Relaxed structures: NaGaPH

In NaGaPH, every Na atom was replaced by K, Rb or Cs. Each began in the structure of NaGaPH, and the atoms and the lattice relaxed within its symmetry.

NaGaPH (P3m1), relaxed in PBEsol (Quantum ESPRESSO):
{"group": "P3m1", "cell": {"a": 3.805, "c": 5.446}, "sites": [["Ga", "1b", "1/3", "2/3", 0.4828], ["H", "1b", "1/3", "2/3", 0.1796], ["Na", "1a", 0, 0, 0.008], ["P", "1c", "2/3", "1/3", 0.6366]]}

NaGaPH (P3m1), relaxed in MS2 (GPAW):
{"group": "P3m1", "cell": {"a": 3.833, "c": 5.513}, "sites": [["Ga", "1b", "1/3", "2/3", 0.4848], ["H", "1b", "1/3", "2/3", 0.1795], ["Na", "1a", 0, 0, 0.0046], ["P", "1c", "2/3", "1/3", 0.6381]]}

NaGaPH (P3m1), relaxed in LDA (SIESTA):
{"group": "P3m1", "cell": {"a": 3.784, "c": 5.299}, "sites": [["Ga", "1b", "1/3", "2/3", 0.4814], ["H", "1b", "1/3", "2/3", 0.17], ["Na", "1a", 0, 0, 0.0141], ["P", "1c", "2/3", "1/3", 0.6415]]}

KGaPH (P3m1), relaxed in MS2 (GPAW):
{"group": "P3m1", "cell": {"a": 3.939, "c": 6.012}, "sites": [["Ga", "1b", "1/3", "2/3", 0.4829], ["H", "1b", "1/3", "2/3", 0.2045], ["K", "1a", 0, 0, 0.008], ["P", "1c", "2/3", "1/3", 0.6115]]}

KGaPH (P3m1), relaxed in LDA (SIESTA):
{"group": "P3m1", "cell": {"a": 3.892, "c": 5.703}, "sites": [["Ga", "1b", "1/3", "2/3", 0.4807], ["H", "1b", "1/3", "2/3", 0.1934], ["K", "1a", 0, 0, 0.0165], ["P", "1c", "2/3", "1/3", 0.6165]]}

RbGaPH (P3m1), relaxed in MS2 (GPAW):
{"group": "P3m1", "cell": {"a": 3.98, "c": 6.332}, "sites": [["Ga", "1b", "1/3", "2/3", 0.4827], ["H", "1b", "1/3", "2/3", 0.2191], ["P", "1c", "2/3", "1/3", 0.6016], ["Rb", "1a", 0, 0, 0.0036]]}

RbGaPH (P3m1), relaxed in LDA (SIESTA):
{"group": "P3m1", "cell": {"a": 3.93, "c": 6.017}, "sites": [["Ga", "1b", "1/3", "2/3", 0.4807], ["H", "1b", "1/3", "2/3", 0.2092], ["P", "1c", "2/3", "1/3", 0.6059], ["Rb", "1a", 0, 0, 0.0112]]}

CsGaPH (P3m1), relaxed in PBEsol (Quantum ESPRESSO):
{"group": "P3m1", "cell": {"a": 3.977, "c": 6.485}, "sites": [["Cs", "1a", 0, 0, 0.002], ["Ga", "1b", "1/3", "2/3", 0.4811], ["H", "1b", "1/3", "2/3", 0.23], ["P", "1c", "2/3", "1/3", 0.5939]]}

CsGaPH (P3m1), relaxed in MS2 (GPAW):
{"group": "P3m1", "cell": {"a": 4.019, "c": 6.673}, "sites": [["Cs", "1a", 0, 0, 0], ["Ga", "1b", "1/3", "2/3", 0.4822], ["H", "1b", "1/3", "2/3", 0.233], ["P", "1c", "2/3", "1/3", 0.5918]]}

CsGaPH (P3m1), relaxed in LDA (SIESTA):
{"group": "P3m1", "cell": {"a": 3.971, "c": 6.323}, "sites": [["Cs", "1a", 0, 0, 0.008], ["Ga", "1b", "1/3", "2/3", 0.4804], ["H", "1b", "1/3", "2/3", 0.2233], ["P", "1c", "2/3", "1/3", 0.5952]]}
